Relaxed structures: I-43d Cu15Si4(100) on Fm-3m TaN(100)

1 cell of Cu15Si4(100) on 10 of TaN(100), with [001] along [01-2]; the film is strained by +2.3% and +2.3% in the plane and −2.6% along its normal. The learned potential PET-MAD placed the film on the substrate, for up to three pairs of terminations. DFT then relaxed up to 6 Å on each side of the interface, with the rest of the substrate held and the rest of the film rigid, and the same atoms of each slab alone.

The interface (75 Cu, 60 N, 20 Si and 60 Ta atoms), relaxed in r2SCAN+rVV10:
215
Lattice="3.1032 9.3095 0 -9.3095 3.1032 0 0 0 38.4" pbc="T T F"
N -6.484 3.003 7.195
N -3.381 3.003 7.195
N -0.277 3.003 7.195
N -6.484 6.106 7.195
N -3.381 6.106 7.195
N -0.277 6.106 7.195
N -6.484 9.209 7.195
N -3.381 9.209 7.195
N -0.277 9.209 7.195
N 2.826 9.209 7.195
Ta -1.831 1.448 7.556
Ta -8.037 4.551 7.556
Ta -4.934 4.551 7.556
Ta -1.831 4.551 7.556
Ta 1.272 4.551 7.556
Ta -4.934 7.654 7.556
Ta -1.831 7.654 7.556
Ta 1.272 7.654 7.556
Ta -4.934 10.757 7.556
Ta -1.831 10.757 7.556
Ta -6.444 3.025 9.482
Ta -3.341 3.025 9.482
Ta -0.238 3.025 9.482
Ta -6.444 6.128 9.482
Ta -3.341 6.128 9.482
Ta -0.238 6.128 9.482
Ta -6.444 9.231 9.482
Ta -3.341 9.231 9.482
Ta -0.238 9.231 9.482
Ta 2.865 9.231 9.482
N -1.789 1.476 9.733
N -7.995 4.58 9.733
N -4.892 4.58 9.733
N -1.789 4.58 9.733
N 1.314 4.58 9.733
N -4.892 7.683 9.733
N -1.789 7.683 9.733
N 1.314 7.683 9.733
N -4.892 10.786 9.733
N -1.789 10.786 9.733
N -6.507 3.011 11.736
N -3.404 3.011 11.736
N -0.301 3.011 11.736
N -6.507 6.114 11.736
N -3.404 6.114 11.736
N -0.301 6.114 11.736
N -6.507 9.217 11.736
N -3.404 9.217 11.736
N -0.301 9.217 11.736
N 2.802 9.217 11.736
Ta -1.844 1.462 11.948
Ta -8.05 4.565 11.948
Ta -4.947 4.565 11.948
Ta -1.844 4.565 11.948
Ta 1.259 4.565 11.948
Ta -4.947 7.668 11.948
Ta -1.844 7.668 11.948
Ta 1.259 7.668 11.948
Ta -4.947 10.771 11.948
Ta -1.844 10.771 11.948
Ta -3.329 9.039 13.934
Ta -6.496 9.237 13.942
Ta -3.353 2.794 13.98
Ta -6.635 3.006 13.979
Ta -0.224 3.233 13.99
N -4.905 4.386 14.017
Ta -0.199 6.044 13.959
Ta -3.489 6.139 13.983
Ta -6.294 6.169 13.977
Ta 3.01 9.216 13.994
Ta -0.25 9.296 13.95
N -1.595 1.464 14.068
N -1.973 4.577 14.079
N -7.999 4.776 14.053
N 1.314 7.719 14.146
N -4.848 10.595 14.118
N -1.988 10.749 14.09
N -1.745 7.589 14.201
N 1.431 4.561 14.288
N -4.939 7.763 14.346
Ta -4.924 4.672 16.139
Ta -1.979 1.433 16.197
N -0.238 2.924 16.223
N -6.35 2.996 16.216
N -3.329 3.164 16.157
Ta -8.028 4.407 16.173
Ta -1.649 4.574 16.235
N -6.511 6.109 16.25
N -3.319 6.1 16.244
N -0.288 6.16 16.214
N -0.233 9.096 16.181
N 2.685 9.189 16.158
N -3.367 9.28 16.217
Ta -1.655 10.765 16.214
N -6.392 9.265 16.335
Ta -4.9 10.929 16.253
Ta 1.269 7.551 16.391
Ta 1.323 4.585 16.497
Ta -1.881 7.722 16.459
Ta -4.898 7.665 16.559
N -4.87 4.515 18.219
N -7.878 4.624 18.226
N -1.745 1.458 18.263
N -1.821 4.532 18.349
N -4.88 10.768 18.31
N -1.916 10.751 18.266
Ta -0.071 0.048 18.364
Ta -3.428 2.822 18.38
Ta -0.116 3.148 18.418
Ta -0.374 9.111 18.401
Ta -0.129 6.004 18.459
Ta -6.317 6.116 18.498
Ta -3.379 6.223 18.51
N 1.355 7.696 18.494
Ta -3.324 9.186 18.517
Ta -6.502 9.097 18.619
N -1.736 7.516 18.699
Ta -6.426 3.028 18.858
N 1.402 4.485 18.929
N -4.886 7.73 18.927
Cu -2.147 4.163 20.328
Cu 1.618 8.21 20.38
Cu -0.592 2.151 20.767
Si -4.521 2.958 20.785
Si -8.36 3.227 20.781
Cu 0.022 10.183 20.774
Cu -6.354 4.642 20.978
Cu -7.52 6.869 21.048
Cu -4.692 7.935 20.993
Cu -3.435 10.804 20.997
Cu -2.196 8.686 21.147
Cu -4.01 5.413 21.305
Cu -5.833 10.179 21.433
Cu -1.62 6.288 21.539
Cu 1.118 6.077 21.6
Si -0.476 4.189 22.018
Si -0.028 8.181 22.074
Cu -0.965 0.332 22.272
Cu -2.59 2.699 22.252
Cu -8.272 4.979 22.573
Cu -1.528 10.596 22.64
Si -5.927 6.063 22.818
Cu -5.044 3.719 22.944
Si -3.846 9.478 22.888
Cu -4.666 11.87 22.942
Cu -3.719 7.011 23.165
Cu -6.027 8.476 23.173
Cu -2.396 4.764 23.542
Cu 1.868 7.617 23.576
Cu 1.227 4.088 23.692
Cu -0.285 6.21 23.66
Cu -1.717 8.386 23.768
Cu -0.927 2.748 23.996
Cu 0.46 9.682 23.999
Si -0.005 0.519 24.463
Si -3.552 2.605 24.47
Cu -6.834 4.457 24.488
Cu -2.963 11.113 24.523
Cu -5.343 10.405 24.834
Cu -4.449 5.139 24.863
Cu -6.06 6.987 25.141
Si 1.821 5.936 25.205
Si -2.298 6.471 25.199
Cu -3.77 8.514 25.151
Cu -0.297 4.8 25.661
Cu -0.174 7.629 25.661
Cu 0.692 2.408 25.88
Cu -1.163 10.021 25.88
Cu -1.787 1.559 25.998
Cu -2.635 4.039 26.116
Cu 2.164 8.391 26.116
Cu -5.027 3.049 26.334
Cu -7.857 3.174 26.335
Si -6.185 5.141 26.723
Si -3.594 10.392 26.722
Cu -4.128 6.64 26.822
Cu -5.655 8.895 26.821
Cu -7.537 7.329 27.148
Cu -2.241 8.2 27.147
Cu -1.626 5.816 27.468
Cu 1.156 6.612 27.468
Si -0.752 3.278 27.562
Si 0.281 9.152 27.562
Cu -2.924 2.326 28.048
Cu -0.656 0.794 28.054
Cu -4.215 4.533 28.116
Cu -5.567 10.999 28.116
Cu -6.442 3.11 28.29
Cu -7.89 5.194 28.364
Cu -1.893 10.335 28.365
Cu -5.686 6.445 28.743
Cu -4.096 9.084 28.74
Cu 0.229 4.893 28.964
Cu -0.698 7.533 28.967
Si -3.135 6.815 29.095
Si -6.641 8.717 29.097
Cu -2.1 4.315 29.389
Cu 1.629 8.108 29.392
Si -4.415 2.94 29.964
Si -8.469 3.278 29.963
Cu -0.185 10.105 30.043
Cu -0.275 2.313 30.057
Cu -6.369 4.485 30.276
Cu -3.415 11.045 30.275
Cu -7.425 6.85 30.454
Cu -2.353 8.683 30.453
Cu -4.06 5.272 30.571
Cu -4.888 7.764 30.601
Cu -5.719 10.258 30.575
Cu 1.081 6.158 30.915
Cu -1.558 6.27 30.917
Cu -2.346 2.765 31.209
Cu 1.877 9.659 31.215
Si -0.391 4.271 31.276
Si -0.081 8.155 31.284

The strained slab of I-43d Cu15Si4(100) alone (75 Cu and 20 Si atoms), relaxed in r2SCAN+rVV10:
95
Lattice="3.1032 9.3095 0 -9.3095 3.1032 0 0 0 24" pbc="T T F"
Cu -2.357 3.995 6.6
Cu 1.658 8.471 6.598
Cu -0.707 2.133 6.728
Cu 0.003 10.327 6.728
Si -4.515 3.028 6.755
Si -8.595 3.23 6.753
Cu -6.506 4.38 7.104
Cu -3.501 11.186 7.102
Cu -4.147 5.332 7.528
Cu -7.449 7.086 7.497
Cu -5.003 7.785 7.486
Cu -2.558 8.482 7.497
Cu -5.862 10.238 7.53
Cu -1.716 6.222 7.687
Cu 1.018 6.242 7.687
Si -0.488 4.173 8.025
Si -0.21 8.29 8.026
Cu -1.066 0.557 8.476
Cu -2.732 2.593 8.475
Cu -8.362 5.07 8.57
Cu -1.648 10.499 8.572
Si -5.983 5.994 8.935
Si -4.024 9.575 8.935
Cu -7.903 2.679 9.051
Cu -5.204 3.581 9.053
Cu -3.705 6.943 9.339
Cu -6.302 8.625 9.339
Cu -2.433 4.74 9.641
Cu 1.733 7.722 9.644
Cu -0.35 6.231 9.752
Cu 1.106 4.043 9.944
Cu -1.803 8.421 9.945
Cu -1.009 2.775 10.109
Cu 0.311 9.69 10.108
Si -0.115 0.556 10.603
Si -3.683 2.599 10.603
Cu -6.961 4.5 10.585
Cu -3.046 11.069 10.585
Cu -4.556 5.106 10.929
Cu -5.451 10.463 10.927
Cu -6.105 7.015 11.233
Cu -3.901 8.554 11.234
Si 1.697 5.986 11.32
Si -2.394 6.477 11.32
Cu -0.41 4.817 11.77
Cu -0.286 7.646 11.77
Cu 0.579 2.426 11.989
Cu -1.276 10.038 11.989
Cu -1.9 1.577 12.107
Cu -2.747 4.057 12.225
Cu 2.051 8.409 12.225
Cu -5.139 3.066 12.443
Cu -7.969 3.191 12.444
Si -6.298 5.159 12.832
Si -3.707 10.41 12.831
Cu -4.24 6.657 12.931
Cu -5.768 8.913 12.93
Cu -7.649 7.347 13.258
Cu -2.354 8.218 13.256
Cu -1.738 5.834 13.577
Cu 1.044 6.63 13.577
Si -0.864 3.296 13.671
Si 0.168 9.169 13.671
Cu -0.768 0.812 14.163
Cu -3.037 2.343 14.157
Cu -4.328 4.55 14.225
Cu -5.679 11.017 14.225
Cu -6.555 3.127 14.399
Cu -8.002 5.212 14.473
Cu -2.006 10.352 14.474
Cu -4.208 9.101 14.849
Cu -5.799 6.463 14.852
Cu 0.116 4.911 15.073
Cu -0.811 7.551 15.076
Si -3.248 6.833 15.204
Si -6.754 8.735 15.206
Cu -2.212 4.333 15.498
Cu 1.516 8.126 15.501
Si -4.528 2.958 16.073
Si -8.582 3.296 16.072
Cu -0.387 2.331 16.166
Cu -0.298 10.123 16.152
Cu -6.482 4.503 16.385
Cu -3.528 11.063 16.384
Cu -7.538 6.868 16.563
Cu -2.466 8.701 16.562
Cu -4.173 5.29 16.68
Cu -5.001 7.782 16.71
Cu -5.832 10.276 16.684
Cu 0.968 6.176 17.024
Cu -1.671 6.288 17.026
Cu -2.459 2.783 17.318
Cu 1.764 9.677 17.324
Si -0.504 4.289 17.385
Si -0.194 8.173 17.393

The interface (75 Cu, 60 N, 20 Si and 60 Ta atoms), relaxed in r2SCAN+rVV10:
215
Lattice="3.1032 9.3095 0 -9.3095 3.1032 0 0 0 38.4" pbc="T T F"
N -6.484 3.003 7.155
N -3.381 3.003 7.155
N -0.277 3.003 7.155
N -6.484 6.106 7.155
N -3.381 6.106 7.155
N -0.277 6.106 7.155
N -6.484 9.209 7.155
N -3.381 9.209 7.155
N -0.277 9.209 7.155
N 2.826 9.209 7.155
Ta -1.831 1.448 7.516
Ta -8.037 4.551 7.516
Ta -4.934 4.551 7.516
Ta -1.831 4.551 7.516
Ta 1.272 4.551 7.516
Ta -4.934 7.654 7.516
Ta -1.831 7.654 7.516
Ta 1.272 7.654 7.516
Ta -4.934 10.757 7.516
Ta -1.831 10.757 7.516
Ta -6.444 3.025 9.441
Ta -3.341 3.025 9.441
Ta -0.238 3.025 9.441
Ta -6.444 6.128 9.441
Ta -3.341 6.128 9.441
Ta -0.238 6.128 9.441
Ta -6.444 9.231 9.441
Ta -3.341 9.231 9.441
Ta -0.238 9.231 9.441
Ta 2.865 9.231 9.441
N -1.789 1.476 9.693
N -7.995 4.58 9.693
N -4.892 4.58 9.693
N -1.789 4.58 9.693
N 1.314 4.58 9.693
N -4.892 7.683 9.693
N -1.789 7.683 9.693
N 1.314 7.683 9.693
N -4.892 10.786 9.693
N -1.789 10.786 9.693
N -6.507 3.011 11.696
N -3.404 3.011 11.696
N -0.301 3.011 11.696
N -6.507 6.114 11.696
N -3.404 6.114 11.696
N -0.301 6.114 11.696
N -6.507 9.217 11.696
N -3.404 9.217 11.696
N -0.301 9.217 11.696
N 2.802 9.217 11.696
Ta -1.844 1.462 11.907
Ta -8.05 4.565 11.907
Ta -4.947 4.565 11.907
Ta -1.844 4.565 11.907
Ta 1.259 4.565 11.907
Ta -4.947 7.668 11.907
Ta -1.844 7.668 11.907
Ta 1.259 7.668 11.907
Ta -4.947 10.771 11.907
Ta -1.844 10.771 11.907
Ta -0.279 3.233 13.893
Ta -0.308 6.012 13.934
Ta -3.346 6.282 13.897
Ta -3.332 9.064 13.9
Ta -6.437 9.357 13.924
N -1.628 1.456 14.005
Ta -3.342 2.879 13.956
Ta -6.488 3.244 13.952
N -8.235 4.617 13.967
N -4.736 4.585 14.02
Ta -6.466 6.061 13.962
Ta 2.849 9.06 13.987
Ta -0.292 9.358 13.985
N -4.698 10.785 14.008
N -2.015 10.842 13.973
N -1.98 4.588 14.133
N 1.128 7.674 14.061
N 1.409 4.627 14.165
N -4.998 7.695 14.226
N -1.69 7.678 14.222
N -0.255 0.12 16.121
N -0.264 2.986 16.115
Ta -7.916 4.659 16.075
Ta -1.721 10.803 16.083
Ta -5.027 10.855 16.131
Ta -1.932 1.512 16.152
N -6.478 3.006 16.197
N -3.341 3.101 16.203
Ta -4.952 4.539 16.155
N -3.381 6.109 16.224
N -6.359 6.159 16.223
N -0.152 6.162 16.203
Ta 1.45 7.721 16.203
N -6.458 9.208 16.236
N -0.244 9.163 16.203
N -3.349 9.275 16.165
Ta 1.33 4.518 16.395
Ta -1.72 4.622 16.358
Ta -4.897 7.73 16.489
Ta -1.815 7.65 16.452
N -1.899 1.529 18.242
N -4.897 4.503 18.238
N -7.982 4.585 18.155
N -4.927 10.777 18.2
N -1.833 10.831 18.17
Ta -0.248 3.209 18.325
N 1.258 7.7 18.302
Ta 2.92 9.259 18.305
Ta -0.42 6.184 18.426
Ta -3.465 9.181 18.427
Ta -0.412 9.205 18.365
N -1.961 4.519 18.492
Ta -6.542 6.145 18.467
Ta -3.314 6.2 18.543
Ta -6.459 9.089 18.508
N 1.223 4.7 18.639
Ta -6.494 2.999 18.772
N -4.929 7.598 18.821
N -1.869 7.755 18.8
Ta -3.418 2.97 18.924
Cu 1.376 8.083 20.243
Cu -0.988 1.78 20.45
Si -8.537 3.048 20.682
Si -5.011 2.699 20.854
Cu -6.581 4.558 20.922
Cu -5.096 7.548 20.907
Cu -0.221 10.048 20.873
Cu -3.74 10.522 20.863
Cu -7.587 6.788 21.073
Cu -4.143 5.095 21.166
Cu -2.564 8.35 21.172
Cu -6.115 9.949 21.292
Cu 0.778 5.916 21.424
Cu -1.844 5.951 21.352
Cu -2.778 3.038 21.556
Si -0.614 3.877 21.713
Si -0.309 7.967 21.951
Cu 1.931 9.404 22.171
Cu -8.588 4.82 22.377
Cu -1.865 10.388 22.599
Si -6.143 5.87 22.796
Si -4.182 9.251 22.788
Cu -4.951 11.67 22.834
Cu -5.328 3.555 22.925
Cu -3.895 6.78 22.997
Cu -6.375 8.271 23.058
Cu 1.56 7.389 23.448
Cu -2.66 4.524 23.464
Cu -0.599 6.036 23.531
Cu 0.865 3.863 23.608
Cu -1.342 2.428 23.684
Cu -1.983 8.205 23.733
Cu 0.183 9.479 23.869
Si -0.298 0.326 24.349
Si -3.805 2.403 24.31
Cu -7.166 4.277 24.376
Cu -3.291 10.911 24.436
Cu -5.661 10.189 24.698
Cu -4.752 4.978 24.786
Cu -6.395 6.795 25.041
Cu -4.086 8.294 25.034
Si 1.492 5.738 25.103
Si -2.598 6.255 25.087
Cu -0.606 4.577 25.504
Cu -0.496 7.407 25.608
Cu 0.384 2.209 25.761
Cu -1.471 9.821 25.76
Cu -2.095 1.36 25.879
Cu -2.943 3.84 25.997
Cu 1.856 8.192 25.997
Cu -5.335 2.85 26.215
Cu -8.165 2.974 26.216
Si -6.536 4.958 26.635
Si -3.891 10.207 26.602
Cu -4.431 6.457 26.713
Cu -5.965 8.705 26.689
Cu -7.836 7.131 27.019
Cu -2.514 8 27.035
Cu -1.892 5.627 27.339
Si -1.087 3.117 27.372
Cu 0.856 6.421 27.383
Si -0.008 8.975 27.45
Cu -0.818 0.525 27.79
Cu -3.241 2.158 27.932
Cu -4.543 4.353 27.993
Cu -5.825 10.768 28.03
Cu -6.777 3.017 28.207
Cu -2.192 10.169 28.239
Cu -8.251 5.116 28.401
Cu -5.986 6.26 28.645
Cu -4.361 8.841 28.57
Cu -0.043 4.608 28.868
Cu -0.961 7.331 28.862
Si -3.394 6.591 28.989
Si -6.921 8.515 28.956
Cu -2.442 4.228 29.283
Cu 1.353 8.026 29.292
Cu -1.179 2.115 29.536
Si -4.773 2.797 29.849
Si -8.814 3.085 29.88
Cu -0.519 10.012 29.991
Cu -3.732 10.816 30.117
Cu -6.72 4.299 30.293
Cu -2.621 8.485 30.32
Cu -4.412 5.109 30.485
Cu -7.561 6.765 30.483
Cu -5.105 7.608 30.489
Cu -6.032 10.034 30.461
Cu 0.772 6.006 30.719
Cu -1.789 6.056 30.841
Cu -2.763 2.769 31.196
Si -0.616 3.991 31.151
Si -0.364 8.004 31.158
Cu 1.545 9.556 31.18
Cu 0.377 1.85 31.316

The strained slab of I-43d Cu15Si4(100) alone (75 Cu and 20 Si atoms), relaxed in r2SCAN+rVV10:
95
Lattice="3.1032 9.3095 0 -9.3095 3.1032 0 0 0 24" pbc="T T F"
Cu 1.509 8.24 6.552
Cu -0.613 2.061 6.671
Si -4.741 2.757 6.692
Si -8.757 2.998 6.693
Cu -0.137 10.133 6.668
Cu -6.685 4.164 6.997
Cu -3.652 10.927 7.113
Cu -7.691 6.796 7.38
Cu -5.156 7.522 7.377
Cu -2.683 8.435 7.403
Cu -6.004 9.98 7.394
Cu -4.241 4.986 7.546
Cu 0.847 6.011 7.574
Cu -1.89 6.143 7.728
Cu -2.739 2.863 7.88
Si -0.679 4.077 7.98
Si -0.362 8.104 7.957
Cu -1.353 0.507 8.32
Cu -8.493 4.798 8.578
Cu -1.633 10.371 8.569
Si -6.157 5.788 8.835
Si -4.227 9.322 8.866
Cu -5.449 3.357 8.994
Cu -5.016 11.731 8.984
Cu -3.89 6.75 9.24
Cu -6.516 8.38 9.191
Cu 1.684 7.555 9.431
Cu -2.579 4.579 9.594
Cu -0.429 6.085 9.691
Cu -1.271 2.544 9.934
Cu 0.901 3.82 9.864
Cu -1.973 8.226 9.851
Cu 0.184 9.383 10.084
Si -3.777 2.403 10.399
Si -0.328 0.359 10.472
Cu -7.113 4.28 10.531
Cu -3.215 10.829 10.476
Cu -4.727 4.909 10.835
Cu -5.621 10.217 10.834
Cu -6.283 6.82 11.124
Cu -4.059 8.334 11.149
Si 1.533 5.816 11.201
Si -2.579 6.288 11.23
Cu -0.577 4.626 11.664
Cu -0.501 7.416 11.757
Cu 0.397 2.216 11.875
Cu -1.457 9.829 11.875
Cu -2.082 1.368 11.993
Cu -2.929 3.847 12.111
Cu 1.87 8.199 12.111
Cu -5.321 2.857 12.33
Cu -8.151 2.982 12.33
Si -6.522 4.965 12.749
Si -3.877 10.214 12.716
Cu -4.418 6.465 12.827
Cu -5.952 8.712 12.804
Cu -7.823 7.138 13.133
Cu -2.501 8.008 13.149
Si -1.073 3.125 13.487
Cu -1.878 5.634 13.454
Cu 0.869 6.428 13.498
Si 0.005 8.983 13.565
Cu -0.805 0.533 13.904
Cu -3.228 2.166 14.047
Cu -4.53 4.361 14.108
Cu -5.812 10.776 14.145
Cu -6.764 3.024 14.321
Cu -2.179 10.176 14.353
Cu -8.238 5.124 14.516
Cu -4.348 8.849 14.685
Cu -5.973 6.268 14.759
Cu -0.029 4.615 14.983
Cu -0.947 7.338 14.976
Si -3.38 6.599 15.103
Si -6.908 8.522 15.071
Cu -2.428 4.235 15.397
Cu 1.366 8.034 15.407
Cu -1.166 2.122 15.651
Si -4.759 2.805 15.964
Si -8.801 3.092 15.995
Cu -0.506 10.02 16.105
Cu -3.719 10.824 16.232
Cu -6.706 4.306 16.408
Cu -2.608 8.493 16.434
Cu -4.398 5.117 16.599
Cu -7.547 6.773 16.598
Cu -5.092 7.616 16.604
Cu -6.019 10.042 16.576
Cu 0.786 6.013 16.833
Cu -1.776 6.063 16.956
Cu -2.75 2.777 17.31
Si -0.602 3.998 17.265
Si -0.351 8.012 17.272
Cu 1.559 9.564 17.294
Cu 0.39 1.857 17.431

The interface (75 Cu, 60 N, 20 Si and 60 Ta atoms), relaxed in r2SCAN+rVV10:
215
Lattice="3.1032 9.3095 0 -9.3095 3.1032 0 0 0 38.4" pbc="T T F"
N -6.484 3.003 7.142
N -3.381 3.003 7.142
N -0.277 3.003 7.142
N -6.484 6.106 7.142
N -3.381 6.106 7.142
N -0.277 6.106 7.142
N -6.484 9.209 7.142
N -3.381 9.209 7.142
N -0.277 9.209 7.142
N 2.826 9.209 7.142
Ta -1.831 1.448 7.503
Ta -8.037 4.551 7.503
Ta -4.934 4.551 7.503
Ta -1.831 4.551 7.503
Ta 1.272 4.551 7.503
Ta -4.934 7.654 7.503
Ta -1.831 7.654 7.503
Ta 1.272 7.654 7.503
Ta -4.934 10.757 7.503
Ta -1.831 10.757 7.503
Ta -6.444 3.025 9.429
Ta -3.341 3.025 9.429
Ta -0.238 3.025 9.429
Ta -6.444 6.128 9.429
Ta -3.341 6.128 9.429
Ta -0.238 6.128 9.429
Ta -6.444 9.231 9.429
Ta -3.341 9.231 9.429
Ta -0.238 9.231 9.429
Ta 2.865 9.231 9.429
N -1.789 1.476 9.68
N -7.995 4.58 9.68
N -4.892 4.58 9.68
N -1.789 4.58 9.68
N 1.314 4.58 9.68
N -4.892 7.683 9.68
N -1.789 7.683 9.68
N 1.314 7.683 9.68
N -4.892 10.786 9.68
N -1.789 10.786 9.68
N -6.507 3.011 11.683
N -3.404 3.011 11.683
N -0.301 3.011 11.683
N -6.507 6.114 11.683
N -3.404 6.114 11.683
N -0.301 6.114 11.683
N -6.507 9.217 11.683
N -3.404 9.217 11.683
N -0.301 9.217 11.683
N 2.802 9.217 11.683
Ta -1.844 1.462 11.895
Ta -8.05 4.565 11.895
Ta -4.947 4.565 11.895
Ta -1.844 4.565 11.895
Ta 1.259 4.565 11.895
Ta -4.947 7.668 11.895
Ta -1.844 7.668 11.895
Ta 1.259 7.668 11.895
Ta -4.947 10.771 11.895
Ta -1.844 10.771 11.895
Ta -0.261 2.826 13.912
Ta -6.55 3.01 13.905
Ta -3.405 3.19 13.905
Ta -3.365 5.973 13.913
Ta -0.054 6.084 13.888
Ta -6.316 6.181 13.889
Ta -6.545 9.222 13.931
Ta -3.242 9.251 13.95
Ta -0.477 9.271 13.932
Ta 2.833 9.372 13.911
N -1.639 4.556 14.044
N -1.794 7.484 14.023
N 1.267 7.854 14.017
N -2.014 1.484 14.052
N 1.292 4.38 14.068
N -7.88 4.645 14.101
N -4.814 7.737 14.102
N -4.956 10.75 14.088
N -1.822 10.95 14.15
N -5.026 4.543 14.21
N -6.456 3.043 16.143
N -0.247 3.058 16.121
N -0.333 6.093 16.115
N -3.327 6.203 16.103
Ta 1.308 7.444 16.144
N 2.736 9.115 16.101
N -6.28 9.239 16.108
N -0.151 9.199 16.126
Ta -1.684 1.46 16.225
N -3.352 2.991 16.162
Ta -1.922 4.566 16.199
Ta 1.337 4.664 16.227
N -6.531 6.077 16.212
Ta -1.808 7.816 16.15
N -3.446 9.254 16.227
Ta -8.116 4.475 16.285
Ta -4.966 7.588 16.343
Ta -1.78 10.757 16.389
Ta -4.922 10.934 16.351
Ta -4.868 4.617 16.456
N -1.737 7.484 18.148
N 1.184 7.716 18.168
N -1.858 1.604 18.278
N 1.171 4.448 18.273
N -1.668 4.547 18.269
Ta -3.409 5.983 18.347
Ta -6.631 9.132 18.299
Ta 2.827 9.325 18.317
N -7.965 4.535 18.367
Ta -0.423 9.376 18.373
N -4.812 10.871 18.422
N -5.044 1.777 18.499
Ta -6.463 6.056 18.466
N -4.905 7.731 18.469
Ta -3.174 9.342 18.459
N -5.093 4.497 18.645
Ta -0.261 2.975 18.95
Ta -3.422 3.166 18.875
Ta -0.169 6.115 18.859
Ta -6.54 3.09 19.311
Cu -5.532 10.689 20.346
Cu -4.133 7.699 20.358
Si -1.726 8.651 20.585
Si 1.639 6.4 20.747
Cu 0.74 8.678 20.814
Cu -0.099 0.822 20.999
Cu -3.02 5.309 20.978
Cu -3.754 1.479 21.136
Cu -1.776 2.986 21.068
Cu 0.301 4.404 21.143
Cu -7.419 5.47 21.096
Cu -0.851 6.652 21.299
Cu -4.838 3.698 21.438
Cu -3.431 9.894 21.521
Si -7.228 2.87 21.794
Si -5.263 6.258 21.803
Cu -5.802 8.729 21.954
Cu -2.913 7.392 22.44
Cu 2.539 7.984 22.401
Si -1.814 0.893 22.68
Si -1.445 4.852 22.786
Cu -0.899 8.899 22.789
Cu 0.844 6.171 22.916
Cu -0.16 2.792 22.954
Cu -3.009 2.917 23.161
Cu -7.21 7.023 23.211
Cu -5.394 1.96 23.289
Cu -6.327 4.571 23.308
Cu -8.712 3.625 23.541
Cu -3.836 5.264 23.479
Cu -4.61 10.548 23.696
Cu -4.898 7.581 23.908
Cu -1.202 6.778 24.218
Cu 1.029 8.391 24.29
Si -2.759 8.93 24.25
Si -6.637 9.384 24.276
Cu 0.252 4.726 24.717
Cu -0.446 10.338 24.718
Cu -1.15 1.639 24.951
Si -4.514 3.416 25.003
Cu -2.142 4.275 25.017
Si -8.055 5.53 24.975
Cu -7.053 3.359 25.414
Cu -5.486 5.564 25.453
Cu -3.252 6.967 25.667
Cu -6.2 11.299 25.667
Cu -4.726 9.132 25.785
Cu -6.892 7.659 25.903
Cu -2.561 10.607 25.903
Cu 1.098 6.782 26.122
Cu -1.241 8.38 26.122
Si -1.111 5.826 26.533
Si 0.969 9.339 26.534
Cu -2.913 2.493 26.616
Cu -0.329 3.36 26.616
Cu 0.259 0.976 26.942
Cu -3.507 4.876 26.942
Cu -5.436 3.343 27.283
Cu -7.122 5.613 27.285
Si -4.979 7.112 27.269
Si -4.473 11.154 27.269
Cu -6.219 9.145 27.764
Cu -3.234 9.117 27.763
Cu 0.78 5.119 27.942
Cu -0.923 10.045 27.941
Cu -0.072 7.58 28.138
Cu -2.528 6.784 28.226
Cu 2.385 8.376 28.225
Cu -1.716 1.414 28.509
Cu -1.53 4.436 28.507
Cu -7.462 3.648 28.81
Cu -5.097 5.305 28.812
Si 0.394 2.646 28.896
Si -3.641 3.209 28.892
Cu -6.74 7.122 29.267
Cu -2.715 11.142 29.266
Cu -4.4 7.851 29.413
Cu -5.052 10.408 29.411
Si 1.652 6.465 29.808
Si -1.793 8.699 29.808
Cu -0.903 6.459 30.161
Cu 0.759 8.706 30.159
Cu -0.174 0.801 30.356
Cu -3.667 1.43 30.395
Cu -1.625 2.926 30.406
Cu 0.418 4.427 30.395
Cu -3.073 5.054 30.354
Cu -5.246 3.737 30.743
Cu -7.299 5.213 30.737
Si -7.421 2.778 31.097
Si -5.134 6.178 31.1
Cu -5.903 8.524 31.144
Cu -3.546 9.74 31.141
Cu -3.033 7.303 31.274
Cu -6.417 10.962 31.271
